Relaxed structures: amorphous Pb46Bi20Al9Te25 oxide

A learned potential made each cell by melting and quenching, and DFT then relaxed it at 0 K.

A cell of the glass, with its volume free (Al4Bi8O57Pb19Te10), relaxed in r2SCAN+rVV10:
98
Lattice="12.1094 0 0 0 12.1094 0 0 0 12.1094" pbc="T T T"
O 9.748 2.35 0.008
O 11.609 11.679 0.112
O 0.762 5.094 0.245
O 6.651 1.996 0.261
Te 11.167 3.797 0.452
O 2.095 9.417 0.666
O 3.276 3.792 0.95
Te 7.641 0.564 1.029
Te 3.778 8.279 1.109
O 6.131 11.554 1.337
O 2.397 0.829 1.525
O 8.2 4.201 1.562
O 4.944 6.703 1.612
Pb 8.944 6.347 1.903
Bi 4.305 2.317 1.972
O 7.969 8.632 1.953
O 0.312 2.568 2.31
Pb 1.97 5.308 2.337
O 7.243 1.611 2.722
O 5.611 4.023 2.691
O 11.88 7.14 2.702
O 2.725 7.873 2.654
Al 7.279 3.407 2.814
Pb 0.822 9.264 2.771
Al 5.427 5.77 3.046
Te 1.365 1.284 3.142
Te 9.859 10.838 3.225
Pb 4.639 11.122 3.187
O 7.035 6.358 3.499
O 2.827 2.459 3.598
O 5.322 9.054 3.651
O 8.03 10.919 3.737
O 9.807 5.681 3.957
Bi 7.346 8.586 3.955
Bi 10.808 3.223 4.111
O 0.183 4.88 4.104
O 10.374 0.267 4.195
O 4.117 5.847 4.215
O 10.343 9.385 4.256
O 2.328 10.164 4.425
O 7.867 3.422 4.455
Te 11.533 6.612 4.478
O 5.517 0.207 4.85
Pb 7.746 0.961 4.9
O 0.423 2.177 5.005
O 1.332 7.335 5.013
Bi 3.493 7.707 4.987
Pb 2.115 3.975 5.713
Pb 8.342 5.122 5.711
Te 1.983 11.03 6.056
O 10.138 3.6 6.161
O 0.104 10.983 6.176
Al 4.962 0.409 6.484
Bi 11.195 0.771 6.599
O 3.58 1.426 6.748
O 0.327 5.295 6.825
O 3.071 6.54 7.008
O 2.293 9.525 7.129
O 6.389 1.186 7.217
O 4.766 10.874 7.159
Bi 1.033 7.168 7.453
O 0.639 1.48 7.913
O 2.809 3.881 7.993
Pb 11.177 3.988 8.134
O 10.221 11.671 8.213
Te 6.628 2.642 8.401
Al 3.292 5.504 8.448
O 8.342 7.637 8.387
Bi 2.655 1.777 8.571
O 9.107 5.008 8.604
Bi 10.806 9.603 8.555
Pb 6.051 7.58 8.675
Te 3.948 10.089 8.685
Pb 7.927 11.435 9.01
O 8.103 1.853 9.204
O 4.864 5.68 9.167
O 11.006 7.056 9.199
O 2.906 11.548 9.153
O 1.897 6.21 9.354
O 5.255 2.119 9.556
Te 9.248 6.552 9.65
O 5.411 10.524 9.864
O 0.114 9.745 10.12
O 9.373 9.855 10.183
Pb 10.844 0.998 10.604
O 6.349 7.434 10.866
Pb 5.153 0.362 11.136
Pb 2.141 3.818 11.145
Pb 0.893 7.191 11.121
O 7.431 11.898 11.214
O 10.29 4.876 11.307
O 0.161 2.704 11.413
Pb 8.057 3.675 11.446
Pb 5.186 5.625 11.518
Pb 1.718 11.474 11.767
O 3.162 7.031 11.919
Pb 10.831 9.644 11.902
Pb 7.101 9.314 12.012

A cell of the glass, with its volume free (Al4Bi8O59Pb19Te11), relaxed in r2SCAN+rVV10:
101
Lattice="12.283 0 0 0 12.283 0 0 0 12.283" pbc="T T T"
Bi 11.804 1.938 0.224
O 11.324 5.692 0.258
O 8.259 0.607 0.505
O 12.036 8.612 0.489
O 4.348 8.694 0.524
Pb 9.36 7.861 0.607
Bi 6.032 11.989 0.705
Pb 7.07 4.116 0.911
Al 8.852 11.297 1.062
O 2.732 5.786 1.215
Bi 2.152 11.869 1.337
O 3.017 1.565 1.463
Te 1.277 8.329 1.607
Pb 0.593 4.882 1.749
O 7.364 10.658 1.742
O 4.733 3.934 1.862
O 4.574 10.953 2.186
O 0.294 0.615 2.277
O 5.805 1.195 2.252
Al 4.439 2.285 2.251
Te 4.84 9.063 2.279
O 10.126 11.339 2.3
Al 3.804 5.25 2.513
O 7.46 5.92 2.572
O 0.523 6.955 2.664
O 0.597 9.662 2.778
O 8.952 3.712 2.876
Te 9.664 5.417 3.148
O 4.882 6.512 3.147
O 3.158 8.842 3.126
Al 11.231 0.095 3.251
Pb 10.614 9.48 3.539
Pb 1.702 1.953 3.761
O 2.612 12.14 3.846
O 11.328 4.809 3.897
O 4.074 2.175 3.999
O 2.861 4.822 3.971
O 10.474 1.398 4.096
Pb 8.382 1.941 4.11
Te 6.495 6.253 4.146
Pb 4.886 0.056 4.299
O 11.746 11.216 4.528
Pb 1.7 10.31 4.669
O 6.128 4.571 4.844
O 8.96 5.97 4.828
Pb 1.925 6.562 5.044
Pb 11.656 3.315 5.597
O 9.336 10.197 5.635
Pb 4.066 3.665 5.692
O 1.779 1.874 6.115
O 9.141 2.908 6.107
O 0.773 5.077 6.246
Te 7.805 9.28 6.259
Pb 10.574 6.921 6.377
O 4.362 0.984 6.743
Pb 10.802 11.655 6.717
O 12.106 9.798 6.953
O 3.287 6.293 7.075
Te 2.617 0.636 7.34
O 8.671 7.966 7.286
Te 8.74 3.898 7.629
O 10.255 5.024 7.551
O 7.254 10.42 7.593
Pb 5.302 6.915 7.719
O 0.563 7.395 8.019
Te 1.199 9.153 8.021
Pb 1.665 5.334 8.207
O 2.384 1.959 8.698
Pb 12.223 2.339 8.895
O 9.513 2.729 8.864
Bi 5.838 12.17 8.852
O 5.596 5.149 8.953
O 0.191 0.04 9.064
O 3.719 11.947 9.089
O 10.154 10.97 9.249
Te 5.563 3.294 9.53
O 0.587 9.57 9.74
O 5.371 7.622 9.921
Bi 8.54 9.568 10.12
O 6.186 10.721 10.352
Te 11.586 11.383 10.441
O 5.524 1.347 10.487
O 7.152 3.529 10.537
Te 6.913 6.65 10.728
O 10.019 7.89 10.691
Pb 4.146 9.709 10.698
Bi 3.17 1.203 10.843
Bi 8.54 1.553 10.85
O 4.201 3.66 10.78
O 0.009 3.263 10.895
Pb 12.165 7.44 10.858
O 10.691 0.792 10.987
Bi 10.134 4.813 11.025
Pb 3.63 5.882 11.385
O 7.372 8.233 11.682
O 1.05 0.543 11.849
O 9.34 10.363 11.931
O 3.632 11.65 11.907
O 9.541 3.02 12.002
O 5.79 5.876 12.037
O 8.48 5.748 12.112

A cell of the glass, with its volume free (Al3Bi9O57Pb19Te10), relaxed in r2SCAN+rVV10:
98
Lattice="12.2247 0 0 0 12.2247 0 0 0 12.2247" pbc="T T T"
O 1.626 8.33 0.135
Pb 5.843 7.933 0.237
O 1.7 2.853 0.293
O 7.021 5.658 0.516
Bi 12.15 4.006 0.626
Te 8.928 5.922 0.665
Te 7.769 2.463 0.973
O 0.272 10.624 1.091
O 1.518 5.33 1.178
Pb 11.731 8.474 1.186
O 4.342 6.45 1.386
O 9.785 9.988 1.37
Pb 3.499 4.141 1.452
O 6.176 3.153 1.736
Bi 10.987 11.868 1.916
O 8.707 3.95 2.021
O 3.853 9.09 2.049
O 0.951 0.77 2.193
O 8.774 6.625 2.393
O 11.866 3.181 2.59
Pb 6.787 5.016 2.93
Te 3.683 7.449 2.899
Pb 1.745 11.064 3.352
Bi 1.465 2.414 3.596
Pb 8.376 8.692 3.623
O 5.29 7.409 3.846
O 11.662 11.026 3.767
Pb 10.377 3.96 4.019
O 9.687 1.784 4.347
O 10.424 8.482 4.54
O 1.722 0.671 4.853
O 7.809 3.671 4.954
Al 11.413 9.843 5.029
Te 8.028 1.826 5.232
O 0.206 3.138 5.239
O 7.971 6.968 5.281
O 0.9 9.392 5.292
O 8.174 10.26 5.544
Pb 4.104 0.629 5.585
O 3.359 10.689 5.695
O 3.219 3.978 5.811
Pb 5.522 8.823 5.886
O 3.24 7.977 5.964
Pb 1.277 4.975 6.055
Bi 6.729 5.476 6.22
Pb 10.043 6.917 6.163
Pb 12.016 0.867 6.377
O 10.817 10.684 6.455
Te 2.297 9.441 6.625
O 8.674 1.826 6.982
O 5.807 2.755 7.14
Te 8.978 10.43 7.202
O 3.041 1.582 7.389
O 5.552 12.056 7.426
O 5.855 7.073 7.495
O 8.303 5.426 7.621
O 9.519 8.635 7.63
Bi 3.919 3.579 7.77
O 1.278 11.847 7.861
O 1.47 3.929 8.09
O 4.334 9.551 8.147
O 7.111 9.703 8.139
O 11.397 2.123 8.511
Al 5.656 10.629 8.52
Pb 9.126 3.568 8.611
Bi 6.441 1.309 8.682
Te 2.707 0.338 8.848
O 11.161 4.741 8.865
Pb 4.003 7.503 8.977
Pb 7.59 7.593 8.954
O 0.669 7.525 9.295
Pb 0.071 9.909 9.273
Te 0.236 3.382 9.382
O 4.602 1.979 9.585
O 1.707 1.564 9.872
Bi 11.013 6.904 9.888
O 5.895 11.536 9.999
O 10.478 11.345 10.18
O 5.68 6.924 10.472
O 1.859 10.579 10.538
Te 9.887 0.819 10.722
Pb 6.283 4.725 10.734
O 4.038 8.936 11.19
O 11.063 8.869 11.174
Pb 1.922 6.357 11.31
Al 4.643 2.148 11.35
O 8.343 3.388 11.648
O 4.391 3.872 11.635
O 11.921 6.076 11.567
Bi 9.179 9.814 11.58
O 11.318 1.343 11.824
O 6.326 1.651 11.754
O 8.694 7.561 11.924
O 8.828 0.008 12.042
O 3.779 0.827 12.132
Te 2.685 9.859 12.1
Bi 1.508 0.778 12.189
Pb 5.836 11.737 12.151

A cell of the glass, with its volume free (Al4Bi8O57Pb19Te10), relaxed in r2SCAN+rVV10:
98
Lattice="12.0025 0 0 0 12.0025 0 0 0 12.0025" pbc="T T T"
O 10.43 5.275 0.106
O 3.395 5.568 0.09
O 9.535 10.941 0.126
O 5.125 1.286 0.479
Te 11.181 9.961 0.47
O 3.998 8.234 0.709
O 10.14 8.383 0.707
Pb 7.846 9.197 0.845
Pb 1.244 5.089 0.852
Pb 3.492 10.419 1.019
O 7.62 0.344 1.105
O 10.424 1.453 1.291
Al 0.144 1.66 1.327
Al 9.381 0.102 1.646
O 1.281 0.378 1.736
O 7.71 5.166 1.663
O 5.038 4.076 1.764
Pb 9.676 6.232 2.122
Pb 4.379 6.437 2.167
O 1.804 9.589 2.348
O 10.586 10.768 2.291
Te 6.785 3.633 2.4
Pb 3.471 2.064 2.59
O 0.665 2.861 2.586
O 2.286 6.075 2.698
Bi 6.378 11.929 3.043
Pb 0.816 7.68 3.111
O 8.58 0.197 3.369
O 5.672 1.873 3.354
O 8.445 8.365 3.451
Bi 1.294 11.286 3.498
O 10.653 4.507 3.643
O 3.401 11.754 3.693
O 6.337 4.485 4.033
Te 11.881 3.27 4.239
O 10.878 1.674 4.325
Pb 9.922 9.842 4.329
Te 6.71 8.666 4.522
Al 9.156 1.352 4.607
O 8.197 2.772 4.627
O 3.461 2.927 4.849
O 2.09 8.099 4.986
Pb 8.369 5.132 5.061
O 6.639 6.961 5.234
O 11.529 8.386 5.273
O 6.141 11.939 5.252
Pb 6.012 2.667 5.57
O 5.042 8.992 5.694
O 1.572 1.054 5.752
Bi 4.093 6.988 5.771
Pb 3.921 11.148 5.84
O 7.836 9.46 5.879
O 9.194 0.465 6.135
Te 2.488 2.535 6.391
Bi 11.43 11.75 6.549
Te 1.03 8.34 6.556
O 1.207 5.231 6.702
O 1.321 10.215 6.688
O 7.813 4.295 7.018
Pb 7.397 11.429 7.001
O 10.976 3.444 7.082
O 4.669 5.38 7.247
O 3.914 1.654 7.306
Te 11.495 5.223 7.449
O 2.918 7.723 7.42
Pb 9.241 8.202 7.408
O 10.341 10.199 7.592
Pb 9.08 2.632 8.153
O 11.748 0.489 8.491
O 7.35 6.814 8.461
Bi 6.433 4.869 8.567
Pb 2.824 5.407 8.592
Al 3.867 1.663 9.123
O 8.111 9.218 9.057
O 11.999 5.094 9.235
O 2.77 0.312 9.424
Pb 4.545 10.709 9.465
Bi 1.125 10.817 9.515
O 5.396 0.926 9.629
Pb 9.527 11.071 9.587
O 3.534 3.275 9.672
O 8.45 4.143 9.812
Te 6.619 7.957 9.816
Te 0.385 1.962 10.156
O 10.538 2.389 10.232
O 5.412 6.386 10.174
O 11.156 9.72 10.454
Pb 10.939 6.943 10.615
O 2.737 9.929 10.888
O 0.337 0.236 10.975
Bi 2.98 7.554 11.013
O 7.723 7.602 11.288
O 6.121 10.88 11.26
Te 6.533 0.735 11.414
Pb 4.943 4.159 11.352
Bi 9.284 3.543 11.655
O 0.941 7.19 11.717
O 0.682 2.627 11.931

A cell of the glass, with its volume free (Al4Bi8O59Pb19Te11), relaxed in r2SCAN+rVV10:
101
Lattice="12.2622 0 0 0 12.2622 0 0 0 12.2622" pbc="T T T"
O 0.208 7.104 0.01
O 4.944 3.743 0.052
Pb 8.645 9.306 0.117
O 2.8 11.924 0.102
O 1.921 2.997 0.402
Te 0.019 9.044 0.455
O 7.368 4.781 0.792
Pb 7.066 2.391 0.897
O 6.493 7.534 0.971
O 4.898 9.73 1.017
O 0.357 11.008 1.195
Pb 2.363 6.639 1.421
O 1.652 8.813 1.44
O 5.278 0.428 1.621
O 9.187 3.081 1.833
Te 11.002 2.689 1.906
Bi 5.413 5.086 1.944
O 8.048 0.217 2.128
O 9.248 9.365 2.171
Bi 2.254 11.126 2.163
O 1.434 1.071 2.306
Te 2.673 2.545 2.299
O 11.327 4.513 2.323
Pb 8.916 5.528 2.337
Pb 10.327 11.331 2.726
O 6.167 3.218 2.75
Te 6.441 11.81 2.824
Pb 5.64 8.529 2.887
O 3.773 7.445 3.061
O 1.361 3.581 3.182
O 0.739 6.519 3.527
O 10.977 1.969 3.624
Al 0.224 4.842 3.621
O 6.901 6.109 3.578
O 4.014 4.599 3.728
Te 11.928 8.222 3.773
O 0.923 11.272 4.029
O 3.146 1.717 4.086
O 6.32 0.643 4.317
O 10.658 9.798 4.502
O 10.558 7.192 4.589
Pb 0.916 1.219 4.673
Pb 5.006 2.807 4.69
O 8.953 4.608 4.661
Bi 8.765 8.515 4.666
Bi 8.625 1.692 4.777
Pb 3.329 6.381 4.94
O 9.429 12.017 4.904
O 11.871 4.538 5.211
O 0.789 8.67 5.214
Te 7.051 5.383 5.394
Al 0.953 10.418 5.566
Al 10.246 4.235 5.818
O 5.432 6.43 5.916
O 8.077 6.853 6.038
Al 10.124 10.864 6.075
O 9.808 2.614 6.416
O 2.406 10.829 6.413
O 9.03 9.517 6.526
O 11.865 11.087 6.503
O 7.336 1.54 6.679
O 4.179 8.854 6.79
Pb 0.217 6.165 6.856
Te 5.688 0.769 7.302
O 10.412 5.201 7.314
O 9.75 11.753 7.699
O 1.277 4.459 7.764
O 7.558 4.908 7.798
Pb 3.498 4.084 7.878
O 6.34 11.389 7.904
Bi 11.542 0.584 7.976
Bi 5.452 7.528 7.966
Te 3.229 10.011 7.965
Bi 8.966 6.4 8.277
O 1.714 8.889 8.279
Pb 8.355 2.753 8.363
O 3.932 6.15 8.412
Pb 8.194 10.483 8.724
O 5.666 1.894 8.773
Pb 11.956 9.529 9.099
O 0.429 11.608 9.213
O 4.177 8.704 9.425
Pb 0.436 3.846 9.672
O 11.889 6.01 9.847
O 10.55 1.306 9.91
O 2.731 4.017 10.013
Pb 2.556 7.15 9.996
O 7.992 0.057 10.289
O 9.253 5.391 10.252
O 6.367 6.93 10.496
Pb 6.884 4.821 10.823
O 0.791 9.674 11.114
O 10.083 7.884 11.18
Te 9.489 0.524 11.264
Bi 3.525 2.586 11.338
Te 10.774 6.147 11.375
Pb 0.732 0.009 11.533
O 10.252 11.081 11.469
Te 5.54 8.237 11.723
Pb 4.883 11.493 11.9
O 3.981 7.217 11.973

A cell of the glass, with its volume free (Al3Bi9O57Pb19Te10), relaxed in r2SCAN+rVV10:
98
Lattice="12.2325 0 0 0 12.2325 0 0 0 12.2325" pbc="T T T"
Bi 6.696 11.338 0.012
Pb 9.325 8.437 0.072
O 0.535 9.445 0.106
O 0.223 0.284 0.315
O 9.548 5.836 0.44
Pb 11.328 4.136 0.488
Te 7.822 5.079 0.536
Bi 4.533 1.467 0.786
O 10.122 10.661 0.822
Pb 5.094 8.036 0.993
O 0.702 5.639 1.087
O 4.92 11.674 1.138
O 1.314 2.718 1.218
Pb 2.691 4.469 1.41
O 6.774 9.618 1.506
O 7.549 0.091 1.83
Bi 11.883 10.238 1.836
O 6.406 2.913 2.25
O 2.764 8.585 2.207
O 11.168 8.332 2.505
Pb 8.55 1.752 2.94
Bi 0.798 6.911 2.979
Pb 0.884 1.362 3.078
O 3.092 1.358 3.191
Bi 6.78 10.903 3.252
Pb 8.997 7.807 3.382
O 2.318 5.182 3.464
O 8.691 10.001 3.549
Te 2.758 9.504 3.833
Te 5.78 3.371 3.945
O 6.386 5.313 3.856
O 5.547 1.233 4.277
Te 5.347 6.916 4.287
O 4.544 9.248 4.323
O 8.276 0.181 4.583
O 12.181 5.688 4.607
O 0.82 2.919 4.66
Te 3.89 0.449 4.807
O 7.41 2.949 4.779
Al 1.345 4.578 4.811
O 6.884 7.837 4.808
O 1.98 8.059 4.783
Bi 9.67 10.787 5.319
O 9.654 8.458 5.439
O 1.211 12.09 5.697
O 3.35 1.841 5.973
O 4.703 6.493 5.991
Pb 11.53 7.275 6.272
Pb 7.182 1.032 6.351
O 2.187 4.806 6.367
O 5.111 12.021 6.384
Te 9.391 4.136 6.622
Pb 1.205 1.94 6.667
O 9.659 1.943 6.681
O 9.617 6.108 6.821
Pb 5.2 9.915 6.78
O 2.82 9.997 6.824
O 8.126 10.567 6.77
Pb 2.668 7.041 6.983
Pb 8.124 7.883 6.955
Pb 4.184 3.888 7.099
Te 1.139 10.768 7.11
O 10.489 11.899 7.617
O 7.882 4.038 7.695
O 10.629 3.895 8.1
O 10.106 9.015 8.228
Te 10.522 1.477 8.293
O 1.587 12.034 8.437
O 11.853 6.8 8.556
O 3.906 5.724 8.697
O 3.044 2.828 8.78
Bi 9.082 10.748 8.873
O 6.004 10.339 9.01
Al 11.44 8.396 9.196
O 0.659 9.369 9.213
Pb 3.699 0.792 9.394
O 8.97 1.322 9.386
Bi 0.957 3.947 9.427
Pb 9.999 5.789 9.594
Pb 7.108 2.66 9.719
Te 6.124 8.719 9.928
O 10.951 11.322 10.328
O 7.928 8.955 10.398
Te 4.149 5.288 10.493
O 0.408 2.366 10.686
Bi 0.801 10.91 10.725
O 11.797 5.038 10.776
O 10.898 7.908 10.804
O 2.37 4.754 10.912
O 8.067 3.992 11.243
O 3.953 6.961 11.237
O 5.911 1.215 11.387
Pb 0.863 7.151 11.409
O 5.314 9.452 11.457
O 2.875 1.131 11.567
Pb 10.258 0.387 12
Al 1.25 1.636 12.033
O 6.84 6.511 12.085
